Relaxed surfaces of MoMn2Cr2 (I4/mmm)

Miller indices refer to the conventional cell with roughly a = 3.0 Å, c = 15.5 Å. A slab's termination, or an adsorbate's site, needn't be the most stable one. Unless it was free, the lattice is the bulk crystal's, which may come from another functional.

A (105) slab (20 Cr, 20 Mn and 10 Mo atoms), relaxed in r2SCAN+rVV10:
50
Lattice="2.9508 0 0 0 21.4651 0 0 0 23.2855" pbc="T T F"
Cr 0 1.927 7.341
Mo 0 6.198 7.338
Cr 1.475 12.659 7.341
Mo 1.475 16.931 7.338
Mn 1.475 4.071 7.359
Mn 1.475 8.352 7.422
Cr 0 10.487 7.363
Mn 0 14.804 7.359
Mn 0 19.084 7.422
Cr 1.475 21.22 7.363
Mn 1.475 1.909 9.434
Cr 1.475 10.502 9.448
Mn 0 12.642 9.434
Cr 0 21.234 9.448
Mo 0 4.107 9.541
Mn 1.475 6.285 9.536
Cr 0 8.386 9.519
Mo 1.475 14.839 9.541
Mn 0 17.017 9.536
Cr 1.475 19.119 9.519
Mn 0 10.559 11.55
Mn 1.475 21.291 11.55
Mo 0 2.028 11.643
Cr 1.475 8.444 11.613
Mo 1.475 12.761 11.643
Cr 0 19.177 11.613
Mn 1.475 4.231 11.736
Cr 0 6.345 11.672
Mn 0 14.963 11.736
Cr 1.475 17.077 11.672
Mn 0 8.505 13.749
Mo 1.475 10.682 13.745
Mn 1.475 19.237 13.749
Mo 0 21.415 13.745
Cr 0 4.287 13.837
Cr 1.475 6.403 13.767
Cr 1.475 15.02 13.837
Cr 0 17.135 13.767
Mn 1.475 2.147 13.852
Mn 0 12.88 13.852
Cr 0 2.13 15.945
Cr 1.475 4.302 15.922
Mn 0 6.438 15.863
Mo 1.475 8.591 15.948
Mn 0 10.718 15.926
Cr 1.475 12.862 15.945
Cr 0 15.035 15.922
Mn 1.475 17.17 15.863
Mo 0 19.323 15.948
Mn 1.475 21.451 15.926

A (110) slab (24 Cr, 24 Mn and 12 Mo atoms), relaxed in r2SCAN+rVV10:
60
Lattice="4.1731 0 0 0 15.5905 0 0 0 25.0128" pbc="T T F"
Mo 0 0 7.288
Mn 2.087 1.599 7.325
Cr 0 3.131 7.27
Cr 2.087 4.664 7.27
Mn 0 6.196 7.325
Mo 2.087 7.795 7.288
Mn 0 9.394 7.325
Cr 2.087 10.926 7.27
Cr 0 12.459 7.27
Mn 2.087 13.991 7.325
Mo 2.087 0 9.43
Mn 0 1.654 9.352
Cr 2.087 3.155 9.382
Cr 0 4.64 9.382
Mn 2.087 6.141 9.352
Mo 0 7.795 9.43
Mn 2.087 9.449 9.352
Cr 0 10.95 9.382
Cr 2.087 12.435 9.382
Mn 0 13.936 9.352
Mo 0 0 11.463
Mn 2.087 1.665 11.469
Cr 0 3.149 11.465
Cr 2.087 4.646 11.465
Mn 0 6.13 11.469
Mo 2.087 7.795 11.463
Mn 0 9.46 11.469
Cr 2.087 10.944 11.465
Cr 0 12.441 11.465
Mn 2.087 13.926 11.469
Mo 2.087 0 13.55
Mn 0 1.665 13.543
Cr 2.087 3.149 13.548
Cr 0 4.646 13.548
Mn 2.087 6.13 13.543
Mo 0 7.795 13.55
Mn 2.087 9.46 13.543
Cr 0 10.944 13.548
Cr 2.087 12.441 13.548
Mn 0 13.926 13.543
Mo 0 0 15.583
Cr 0 3.155 15.631
Cr 2.087 4.64 15.631
Mo 2.087 7.795 15.583
Cr 2.087 10.95 15.631
Cr 0 12.435 15.631
Mn 2.087 1.654 15.66
Mn 0 6.141 15.66
Mn 0 9.449 15.66
Mn 2.087 13.936 15.66
Mo 2.087 0 17.725
Mn 0 1.599 17.688
Cr 2.087 3.131 17.743
Cr 0 4.664 17.743
Mn 2.087 6.196 17.688
Mo 0 7.795 17.725
Mn 2.087 9.394 17.688
Cr 0 10.926 17.743
Cr 2.087 12.459 17.743
Mn 0 13.991 17.688

A (103) slab (20 Cr, 20 Mn and 10 Mo atoms), relaxed in r2SCAN+rVV10:
50
Lattice="2.9508 0 0 0 17.9285 0 0 0 26.8653" pbc="T T F"
Cr 0 7.156 7.316
Cr 1.475 16.12 7.316
Mn 1.475 5.059 7.875
Mn 0 14.023 7.875
Mo 0 2.902 8.359
Mo 1.475 11.866 8.359
Mn 1.475 0.777 8.635
Mn 0 9.741 8.635
Cr 1.475 7.706 9.32
Cr 0 16.671 9.32
Cr 0 5.671 9.876
Cr 1.475 14.636 9.876
Mn 1.475 3.647 10.425
Mn 0 12.611 10.425
Mo 0 1.465 10.803
Mo 1.475 10.429 10.803
Mn 0 8.283 11.35
Mn 1.475 17.247 11.35
Cr 1.475 6.234 11.901
Cr 0 15.198 11.901
Cr 0 4.198 12.428
Cr 1.475 13.162 12.428
Mn 1.475 2.151 12.931
Mn 0 11.115 12.931
Mo 0 0 13.433
Mo 1.475 8.964 13.433
Mn 0 6.813 13.934
Mn 1.475 15.778 13.934
Cr 1.475 4.766 14.437
Cr 0 13.731 14.437
Cr 0 2.73 14.964
Cr 1.475 11.695 14.964
Mn 1.475 0.681 15.515
Mn 0 9.645 15.515
Mo 1.475 7.499 16.062
Mo 0 16.463 16.062
Mn 0 5.317 16.441
Mn 1.475 14.281 16.441
Cr 1.475 3.293 16.989
Cr 0 12.257 16.989
Cr 0 1.258 17.545
Cr 1.475 10.222 17.545
Mn 0 8.187 18.23
Mn 1.475 17.151 18.23
Mo 1.475 6.062 18.507
Mo 0 15.026 18.507
Mn 0 3.905 18.99
Mn 1.475 12.869 18.99
Cr 1.475 1.808 19.549
Cr 0 10.773 19.549

A (001) slab (4 Cr, 4 Mn and 2 Mo atoms, net moment 0.6 μB), relaxed in r2SCAN+rVV10 with the first 4 atoms held:
10
Lattice="2.9508 0 0 0 2.9508 0 0 0 28.5151" pbc="T T F"
Mn 1.475 1.475 11.774
Mo 0 0 13.43
Mn 1.475 1.475 15.085
Cr 0 0 16.58
Mn 0 0 7.202
Cr 1.475 1.475 8.745
Cr 0 0 10.275
Cr 1.475 1.475 18.04
Mn 0 0 19.547
Mo 1.475 1.475 20.971

A (101) slab (16 Cr, 16 Mn and 8 Mo atoms), relaxed in r2SCAN+rVV10:
40
Lattice="2.9508 0 0 0 15.8673 0 0 0 25.5617" pbc="T T F"
Mn 1.475 1.289 7.307
Mn 0 9.223 7.307
Cr 1.475 4.286 7.824
Cr 0 12.219 7.824
Mo 1.475 7.325 8.496
Mo 0 15.259 8.496
Cr 0 2.531 8.998
Cr 1.475 10.465 8.998
Mn 0 5.454 9.551
Mn 1.475 13.388 9.551
Mn 1.475 0.817 10.216
Mn 0 8.75 10.216
Cr 1.475 3.735 10.756
Cr 0 11.669 10.756
Mo 1.475 6.837 11.318
Mo 0 14.771 11.318
Cr 0 2 11.927
Cr 1.475 9.933 11.927
Mn 0 4.948 12.464
Mn 1.475 12.882 12.464
Mn 1.475 0.241 13.098
Mn 0 8.175 13.098
Cr 1.475 3.19 13.635
Cr 0 11.124 13.635
Mo 1.475 6.286 14.244
Mo 0 14.22 14.244
Cr 0 1.455 14.806
Cr 1.475 9.389 14.806
Mn 0 4.373 15.346
Mn 1.475 12.307 15.346
Mn 0 7.669 16.011
Mn 1.475 15.603 16.011
Cr 1.475 2.659 16.563
Cr 0 10.592 16.563
Mo 1.475 5.798 17.066
Mo 0 13.732 17.066
Cr 0 0.904 17.738
Cr 1.475 8.838 17.738
Mn 0 3.901 18.254
Mn 1.475 11.835 18.254

A (107) slab (24 Cr, 24 Mn and 12 Mo atoms, net moment 5.7 μB), relaxed in r2SCAN+rVV10:
60
Lattice="2.9508 0 0 0 25.8791 0 0 0 26.1589" pbc="T T F"
Mn 1.475 25.626 7.231
Cr 0 1.892 7.607
Cr 1.475 4.062 7.915
Mn 0 6.181 8.259
Mo 1.475 8.289 8.612
Mo 0 20.957 8.892
Mn 0 10.434 9.045
Mn 1.475 23.238 9.024
Cr 0 25.387 9.341
Cr 1.475 12.559 9.404
Cr 1.475 1.608 9.665
Cr 0 14.7 9.716
Mn 0 3.724 9.972
Mn 1.475 16.84 9.984
Mo 0 19.044 10.332
Mo 1.475 5.881 10.43
Mn 0 8.033 10.781
Mn 1.475 21.122 11.027
Cr 1.475 10.112 11.114
Cr 0 23.099 11.157
Cr 0 12.216 11.449
Cr 1.475 25.154 11.447
Mn 0 1.36 11.751
Mn 1.475 14.364 11.827
Mo 1.475 3.522 12.18
Mo 0 16.55 12.154
Mn 0 5.672 12.628
Mn 1.475 18.664 12.595
Cr 1.475 7.729 12.881
Cr 0 20.745 13
Cr 0 9.816 13.159
Cr 1.475 22.831 13.278
Mn 0 24.889 13.53
Mn 1.475 11.897 13.564
Mo 1.475 1.159 13.979
Mo 0 14.011 14.005
Mn 1.475 16.197 14.332
Mn 0 3.322 14.408
Cr 1.475 5.407 14.712
Cr 0 18.345 14.71
Cr 0 7.462 15.002
Cr 1.475 20.449 15.045
Mn 1.475 9.439 15.132
Mn 0 22.528 15.378
Mo 1.475 24.68 15.729
Mo 0 11.516 15.827
Mn 0 0.958 16.187
Mn 1.475 13.72 16.175
Cr 0 15.861 16.443
Cr 1.475 3.073 16.493
Cr 0 5.173 16.818
Cr 1.475 18.001 16.755
Mn 1.475 7.323 17.135
Mn 0 20.127 17.114
Mo 0 9.604 17.266
Mo 1.475 22.272 17.547
Mn 0 24.379 17.9
Cr 1.475 0.62 18.244
Cr 0 2.79 18.552
Mn 1.475 4.934 18.928

A (1 1 10) slab (36 Cr, 36 Mn and 18 Mo atoms), relaxed in r2SCAN+rVV10:
90
Lattice="4.1731 0 0 0 26.0468 0 0 0 24.7258" pbc="T T F"
Mn 0 7.209 7.063
Mn 0 20.232 7.063
Cr 0 2.149 7.438
Cr 0 4.75 7.375
Cr 0 15.172 7.438
Cr 0 17.774 7.375
Mn 0 12.559 7.485
Mn 0 25.582 7.485
Mo 0 9.855 7.641
Mo 0 22.879 7.641
Mo 2.087 8.509 8.419
Mo 2.087 21.532 8.419
Mn 2.087 5.795 8.496
Mn 2.087 18.818 8.496
Cr 2.087 3.131 8.633
Cr 2.087 16.155 8.633
Cr 2.087 0.575 8.682
Cr 2.087 13.598 8.682
Mn 2.087 11.103 8.773
Mn 2.087 24.126 8.773
Mo 0 6.843 9.703
Mo 0 19.867 9.703
Mn 0 4.134 9.789
Mn 0 17.157 9.789
Cr 0 1.49 9.899
Cr 0 14.513 9.899
Mn 0 9.444 10.018
Cr 0 11.965 9.95
Mn 0 22.467 10.018
Cr 0 24.989 9.95
Mn 2.087 2.425 11.099
Mo 2.087 5.066 11.056
Mn 2.087 7.703 11.078
Mn 2.087 15.448 11.099
Mo 2.087 18.089 11.056
Mn 2.087 20.727 11.078
Cr 2.087 10.273 11.164
Cr 2.087 12.848 11.153
Cr 2.087 23.297 11.164
Cr 2.087 25.871 11.153
Mn 0 6.008 12.322
Mn 0 19.032 12.322
Mn 0 0.678 12.404
Mo 0 3.343 12.363
Cr 0 8.561 12.351
Cr 0 11.149 12.374
Mn 0 13.701 12.404
Mo 0 16.366 12.363
Cr 0 21.584 12.351
Cr 0 24.172 12.374
Mn 2.087 4.261 13.627
Cr 2.087 6.862 13.573
Cr 2.087 9.436 13.562
Mn 2.087 12.006 13.647
Mn 2.087 17.284 13.627
Cr 2.087 19.885 13.573
Cr 2.087 22.459 13.562
Mn 2.087 25.029 13.647
Mo 2.087 1.62 13.669
Mo 2.087 14.644 13.669
Mn 0 10.266 14.708
Mn 0 23.289 14.708
Cr 0 5.196 14.827
Cr 0 7.744 14.775
Cr 0 18.22 14.827
Cr 0 20.768 14.775
Mn 0 2.552 14.937
Mn 0 15.576 14.937
Mo 0 12.866 15.023
Mo 0 25.89 15.023
Cr 2.087 6.111 16.044
Mn 2.087 8.607 15.953
Cr 2.087 19.134 16.044
Mn 2.087 21.63 15.953
Cr 2.087 3.555 16.093
Cr 2.087 16.578 16.093
Mn 2.087 0.891 16.23
Mn 2.087 13.915 16.23
Mo 2.087 11.201 16.307
Mo 2.087 24.224 16.307
Mo 0 9.854 17.084
Mo 0 22.877 17.084
Mn 0 7.15 17.241
Mn 0 20.174 17.241
Cr 0 4.537 17.288
Cr 0 17.561 17.288
Cr 0 1.936 17.35
Cr 0 14.959 17.35
Mn 0 12.5 17.663
Mn 0 25.524 17.663

A (112) slab (24 Cr, 24 Mn and 12 Mo atoms), relaxed in r2SCAN+rVV10:
60
Lattice="4.1731 0 0 0 16.1393 0 0 0 26.6736" pbc="T T F"
Mn 2.087 1.838 7.668
Mn 2.087 9.664 7.72
Mo 0 16.082 7.656
Cr 0 3.141 8.135
Cr 0 11.103 8.128
Cr 2.087 12.623 8.449
Cr 2.087 4.601 8.502
Mn 0 6.019 8.925
Mn 0 13.872 8.901
Mo 2.087 15.634 9.058
Mo 2.087 7.542 9.339
Mn 0 1.191 9.739
Mn 0 9.052 9.686
Cr 2.087 2.55 10.136
Cr 2.087 10.547 10.118
Cr 0 3.988 10.548
Cr 0 11.962 10.49
Mn 2.087 5.396 10.914
Mn 2.087 13.46 10.851
Mo 0 15.094 11.189
Mo 0 6.983 11.398
Mn 2.087 0.511 11.684
Mn 2.087 8.588 11.753
Cr 0 1.981 12.141
Cr 0 10.01 12.142
Cr 2.087 3.419 12.548
Cr 2.087 11.472 12.512
Mn 0 12.935 12.835
Mn 0 4.866 12.984
Mo 2.087 14.512 13.303
Mo 2.087 6.46 13.369
Mn 0 16.106 13.687
Mn 0 8.037 13.836
Cr 2.087 1.413 14.123
Cr 2.087 9.5 14.159
Cr 0 2.851 14.53
Cr 0 10.962 14.53
Mn 2.087 12.384 14.918
Mn 2.087 4.322 14.987
Mo 0 13.989 15.273
Mo 0 5.878 15.483
Mn 2.087 7.513 15.821
Mn 2.087 15.576 15.758
Cr 0 0.845 16.123
Cr 0 9.01 16.181
Cr 2.087 2.283 16.536
Cr 2.087 10.425 16.554
Mn 0 3.642 16.932
Mn 0 11.92 16.986
Mo 2.087 13.43 17.332
Mo 2.087 5.339 17.613
Mn 0 14.953 17.747
Mn 0 7.101 17.771
Cr 2.087 0.231 18.169
Cr 2.087 8.35 18.222
Cr 0 1.692 18.536
Cr 0 9.869 18.544
Mn 2.087 2.995 19.003
Mo 0 4.891 19.014
Mn 2.087 11.309 18.951

A (215) slab (36 Cr, 36 Mn and 18 Mo atoms), relaxed in r2SCAN+rVV10:
90
Lattice="6.5983 0 0 0 16.9293 0 0 0 24.3775" pbc="T T F"
Cr 5.184 1.591 7.327
Mn 2.49 4.914 7.283
Mn 6.416 8.433 7.272
Cr 1.885 10.055 7.327
Mn 5.789 13.379 7.283
Mn 3.117 16.898 7.272
Cr 0.554 3.352 7.354
Cr 3.853 11.817 7.354
Mo 4.149 6.98 7.474
Mo 0.85 15.445 7.474
Cr 2.615 2.315 8.494
Cr 4.545 4.005 8.5
Mn 6.511 5.675 8.476
Mo 2.019 7.357 8.467
Cr 5.914 10.78 8.494
Cr 1.246 12.469 8.5
Mn 3.212 14.139 8.476
Mo 5.318 15.821 8.467
Mn 0.687 0.759 8.573
Mn 3.986 9.224 8.573
Mn 4.614 1.252 9.726
Cr 6.583 2.916 9.724
Cr 1.953 4.545 9.745
Mn 1.315 9.717 9.726
Cr 3.284 11.381 9.724
Cr 5.252 13.01 9.745
Mn 3.981 6.141 9.844
Mo 5.949 7.923 9.762
Mn 0.682 14.605 9.844
Mo 2.65 16.388 9.762
Mn 1.984 1.796 10.927
Cr 3.954 3.427 10.948
Mn 5.283 10.26 10.927
Cr 0.655 11.892 10.948
Cr 5.945 5.056 10.977
Mn 1.325 6.694 11.011
Mo 3.309 8.457 10.972
Cr 2.646 13.521 10.977
Mn 4.624 15.159 11.011
Mo 0.01 16.922 10.972
Mn 5.937 2.305 12.13
Mn 2.638 10.769 12.13
Mo 3.959 0.514 12.189
Cr 1.322 3.935 12.16
Cr 3.297 5.558 12.217
Mn 5.28 7.189 12.247
Mo 0.66 8.979 12.189
Cr 4.621 12.4 12.16
Cr 6.596 14.023 12.217
Mn 1.981 15.653 12.247
Mo 1.31 1.036 13.405
Mn 3.294 2.799 13.366
Cr 5.272 4.437 13.4
Cr 0.664 6.066 13.429
Mo 4.609 9.501 13.405
Mn 6.593 11.264 13.366
Cr 1.973 12.902 13.4
Cr 3.964 14.531 13.429
Mn 2.635 7.698 13.451
Mn 5.934 16.162 13.451
Mn 0.638 3.353 14.533
Mn 3.937 11.817 14.533
Mo 5.268 1.57 14.615
Cr 2.666 4.948 14.632
Mo 1.969 10.035 14.615
Cr 5.965 13.413 14.632
Cr 4.634 6.577 14.654
Mn 0.005 8.241 14.652
Cr 1.335 15.042 14.654
Mn 3.304 16.706 14.652
Mn 0.633 0.27 15.804
Mn 3.932 8.734 15.804
Mo 2.6 2.137 15.91
Mn 4.706 3.819 15.902
Cr 0.074 5.489 15.877
Cr 2.004 7.178 15.884
Mo 5.899 10.601 15.91
Mn 1.407 12.283 15.902
Cr 3.373 13.953 15.877
Cr 5.303 15.642 15.884
Mo 0.47 2.513 16.903
Mo 3.769 10.978 16.903
Cr 4.065 6.141 17.023
Cr 0.766 14.606 17.023
Mn 4.801 1.06 17.106
Mn 2.129 4.579 17.095
Cr 6.033 7.903 17.05
Mn 1.502 9.525 17.106
Mn 5.428 13.044 17.095
Cr 2.733 16.367 17.05

A (102) slab (16 Cr, 16 Mn and 8 Mo atoms), relaxed in r2SCAN+rVV10:
40
Lattice="2.9508 0 0 0 16.6701 0 0 0 25.8267" pbc="T T F"
Mn 0 10.967 7.251
Cr 0 4.049 7.831
Mo 1.475 8.913 8.091
Cr 0 13.769 8.321
Mn 1.475 2.024 8.685
Mn 0 6.857 8.802
Cr 1.475 11.835 9.176
Mo 0 16.621 9.501
Cr 1.475 4.879 9.722
Mn 0 9.873 10.059
Mn 1.475 14.603 10.238
Cr 0 2.935 10.571
Mo 1.475 7.797 10.849
Cr 0 12.684 11.12
Mn 1.475 1.035 11.436
Mn 0 5.74 11.639
Cr 1.475 10.76 11.962
Mo 0 15.633 12.218
Cr 1.475 3.817 12.486
Mn 0 8.825 12.809
Mn 1.475 13.569 13.017
Cr 0 1.907 13.34
Mo 1.475 6.761 13.608
Cr 0 11.634 13.864
Mn 1.475 16.654 14.186
Mn 0 4.689 14.389
Cr 1.475 9.71 14.706
Mo 0 14.597 14.977
Cr 1.475 2.789 15.254
Mn 0 7.791 15.588
Mn 1.475 12.521 15.767
Cr 0 0.845 16.103
Mo 1.475 5.773 16.324
Cr 0 10.559 16.65
Mn 1.475 15.537 17.024
Mn 0 3.7 17.14
Cr 1.475 8.625 17.504
Mo 0 13.481 17.735
Cr 1.475 1.675 17.994
Mn 1.475 11.427 18.575

A (100) slab (16 Cr, 16 Mn and 8 Mo atoms), relaxed in r2SCAN+rVV10:
40
Lattice="2.9508 0 0 0 15.5905 0 0 0 24.9079" pbc="T T F"
Cr 0 3.304 7.158
Mn 0 6.28 7.204
Mn 0 9.311 7.204
Cr 0 12.287 7.158
Mo 0 0 7.626
Mn 1.475 1.902 8.654
Cr 1.475 4.755 8.726
Mo 1.475 7.795 8.749
Cr 1.475 10.835 8.726
Mn 1.475 13.689 8.654
Mo 0 0 9.99
Cr 0 3.212 10.226
Cr 0 12.379 10.226
Mn 0 6.212 10.303
Mn 0 9.379 10.303
Mn 1.475 1.673 11.642
Mn 1.475 13.917 11.642
Cr 1.475 4.664 11.729
Cr 1.475 10.926 11.729
Mo 1.475 7.795 11.862
Mo 0 0 13.045
Cr 0 3.131 13.178
Cr 0 12.459 13.178
Mn 0 6.122 13.265
Mn 0 9.468 13.265
Mn 1.475 1.584 14.604
Mn 1.475 14.006 14.604
Cr 1.475 4.584 14.681
Cr 1.475 11.007 14.681
Mo 1.475 7.795 14.918
Mo 0 0 16.156
Cr 0 3.04 16.181
Cr 0 12.551 16.181
Mn 0 5.892 16.256
Mn 0 9.698 16.256
Mo 1.475 7.795 17.284
Mn 1.475 1.515 17.704
Mn 1.475 14.075 17.704
Cr 1.475 4.49 17.75
Cr 1.475 11.101 17.75

A (118) slab (32 Cr, 32 Mn and 16 Mo atoms), relaxed in r2SCAN+rVV10:
80
Lattice="4.1731 0 0 0 22.8408 0 0 0 26.4027" pbc="T T F"
Mn 0 22.662 7.424
Mn 0 17.041 7.48
Mo 0 19.752 7.819
Cr 0 14.578 7.975
Cr 2.087 3.41 8.21
Cr 0 11.927 8.285
Cr 2.087 0.782 8.583
Mn 0 9.28 8.676
Mo 2.087 18.496 8.678
Mn 2.087 21.138 8.809
Mo 0 6.696 9.036
Mn 2.087 15.749 9.014
Mn 0 4.224 9.437
Cr 2.087 13.045 9.359
Cr 0 1.758 9.576
Cr 2.087 10.442 9.698
Cr 0 22.045 9.924
Mn 2.087 7.919 10.119
Mo 0 16.902 10.127
Mn 0 19.538 10.219
Mo 2.087 5.372 10.418
Mn 0 14.172 10.418
Mn 2.087 2.751 10.731
Cr 0 11.522 10.772
Cr 2.087 0.194 11.049
Cr 0 8.961 11.185
Cr 2.087 20.476 11.285
Mn 2.087 17.905 11.412
Mn 0 6.453 11.606
Mo 2.087 15.249 11.627
Mo 0 3.828 11.931
Mn 2.087 12.598 11.853
Mn 0 1.189 12.126
Cr 2.087 10.005 12.236
Cr 0 21.473 12.431
Cr 0 18.904 12.637
Cr 2.087 7.462 12.668
Mn 0 16.343 12.807
Mo 0 13.69 13.042
Mn 2.087 4.927 13.097
Mn 0 11.037 13.307
Mo 2.087 2.274 13.362
Mn 2.087 22.461 13.596
Cr 0 8.501 13.736
Cr 2.087 19.9 13.765
Cr 2.087 17.331 13.971
Cr 0 5.959 14.169
Mn 2.087 14.774 14.277
Mo 2.087 12.135 14.473
Mn 0 3.365 14.552
Mo 0 0.714 14.777
Mn 2.087 9.51 14.799
Mn 0 20.899 14.99
Cr 0 18.328 15.116
Cr 2.087 7.002 15.219
Cr 0 15.769 15.354
Cr 2.087 4.441 15.632
Mn 0 13.213 15.673
Mn 2.087 1.791 15.986
Mo 0 10.592 15.987
Mn 2.087 19.267 16.182
Mn 0 8.044 16.286
Mo 2.087 21.901 16.277
Cr 2.087 16.76 16.479
Cr 0 5.521 16.706
Cr 2.087 14.206 16.828
Cr 0 2.918 17.045
Mn 2.087 11.739 16.967
Mn 0 0.214 17.389
Mo 2.087 9.267 17.369
Mn 0 17.667 17.595
Mn 2.087 6.683 17.729
Mo 0 20.309 17.724
Cr 0 15.182 17.82
Cr 2.087 4.036 18.119
Cr 0 12.554 18.195
Cr 2.087 1.385 18.428
Mo 2.087 19.053 18.583
Mn 2.087 21.763 18.924
Mn 2.087 16.144 18.979

A (116) slab (28 Cr, 28 Mn and 14 Mo atoms), relaxed in r2SCAN+rVV10:
70
Lattice="4.1731 0 0 0 19.9949 0 0 0 25.5225" pbc="T T F"
Mn 0 5.292 7.31
Mn 0 15.289 7.31
Cr 2.087 9.041 7.55
Cr 2.087 19.039 7.55
Mo 0 2.634 7.989
Mo 0 12.632 7.989
Cr 2.087 6.434 8.281
Cr 2.087 16.431 8.281
Mn 0 0.103 8.645
Mn 0 10.1 8.645
Mn 2.087 3.939 8.876
Mn 2.087 13.937 8.876
Cr 0 7.592 9.103
Cr 0 17.59 9.103
Mo 2.087 1.394 9.459
Mo 2.087 11.391 9.459
Cr 0 5.083 9.853
Cr 0 15.08 9.853
Mn 2.087 8.772 10.092
Mn 2.087 18.769 10.092
Mn 0 2.616 10.517
Mn 0 12.614 10.517
Cr 2.087 6.248 10.781
Cr 2.087 16.245 10.781
Mo 0 0.029 11.171
Mo 0 10.027 11.171
Cr 2.087 3.758 11.471
Cr 2.087 13.755 11.471
Mn 0 7.416 11.685
Mn 0 17.414 11.685
Mn 2.087 1.29 12.171
Mn 2.087 11.287 12.171
Cr 0 4.927 12.408
Cr 0 14.924 12.408
Mo 2.087 8.691 12.761
Mo 2.087 18.688 12.761
Cr 0 2.458 13.115
Cr 0 12.455 13.115
Mn 2.087 6.095 13.352
Mn 2.087 16.092 13.352
Mn 0 9.966 13.838
Mn 0 19.963 13.838
Cr 2.087 3.627 14.051
Cr 2.087 13.624 14.051
Mo 0 7.355 14.351
Mo 0 17.353 14.351
Cr 2.087 1.137 14.742
Cr 2.087 11.134 14.742
Mn 0 4.768 15.005
Mn 0 14.766 15.005
Mn 2.087 8.61 15.431
Mn 2.087 18.608 15.431
Cr 0 2.302 15.67
Cr 0 12.299 15.67
Mo 2.087 5.991 16.064
Mo 2.087 15.988 16.064
Cr 0 9.79 16.419
Cr 0 19.787 16.419
Mn 2.087 3.445 16.647
Mn 2.087 13.443 16.647
Mn 0 7.282 16.877
Mn 0 17.279 16.877
Cr 2.087 0.951 17.241
Cr 2.087 10.948 17.241
Mo 0 4.75 17.534
Mo 0 14.748 17.534
Cr 2.087 8.341 17.972
Cr 2.087 18.338 17.972
Mn 0 2.093 18.213
Mn 0 12.09 18.213

A (114) slab (24 Cr, 24 Mn and 12 Mo atoms), relaxed in r2SCAN+rVV10:
60
Lattice="4.1731 0 0 0 17.684 0 0 0 25.8942" pbc="T T F"
Mn 2.087 3.389 7.357
Mn 0 12.231 7.357
Cr 0 4.774 8.015
Cr 2.087 13.616 8.015
Mo 2.087 0.922 8.57
Mo 0 9.764 8.57
Cr 2.087 6.156 8.682
Cr 0 14.998 8.682
Mn 0 2.495 9.109
Mn 2.087 11.337 9.109
Mn 0 7.328 9.45
Mn 2.087 16.17 9.45
Cr 2.087 3.779 9.849
Cr 0 12.621 9.849
Mo 0 0.02 10.058
Mo 2.087 8.862 10.058
Cr 0 5.08 10.539
Cr 2.087 13.922 10.539
Mn 2.087 1.501 10.965
Mn 0 10.343 10.965
Mn 2.087 6.418 11.244
Mn 0 15.26 11.244
Cr 0 2.771 11.672
Cr 2.087 11.613 11.672
Mo 0 7.898 11.964
Mo 2.087 16.74 11.964
Cr 2.087 4.097 12.385
Cr 0 12.939 12.385
Mn 0 0.455 12.804
Mn 2.087 9.297 12.804
Mn 0 5.433 13.09
Mn 2.087 14.275 13.09
Cr 2.087 1.79 13.51
Cr 0 10.632 13.51
Mo 2.087 6.832 13.93
Mo 0 15.674 13.93
Cr 0 3.117 14.222
Cr 2.087 11.959 14.222
Mn 0 8.311 14.65
Mn 2.087 17.153 14.65
Mn 2.087 4.387 14.93
Mn 0 13.229 14.93
Cr 0 0.807 15.355
Cr 2.087 9.649 15.355
Mo 0 5.868 15.836
Mo 2.087 14.71 15.836
Cr 2.087 2.109 16.045
Cr 0 10.951 16.045
Mn 2.087 7.402 16.444
Mn 0 16.244 16.444
Mn 0 3.393 16.785
Mn 2.087 12.235 16.785
Cr 0 8.573 17.212
Cr 2.087 17.415 17.212
Mo 2.087 4.966 17.324
Mo 0 13.808 17.324
Cr 0 1.114 17.88
Cr 2.087 9.956 17.88
Mn 2.087 2.499 18.537
Mn 0 11.341 18.537
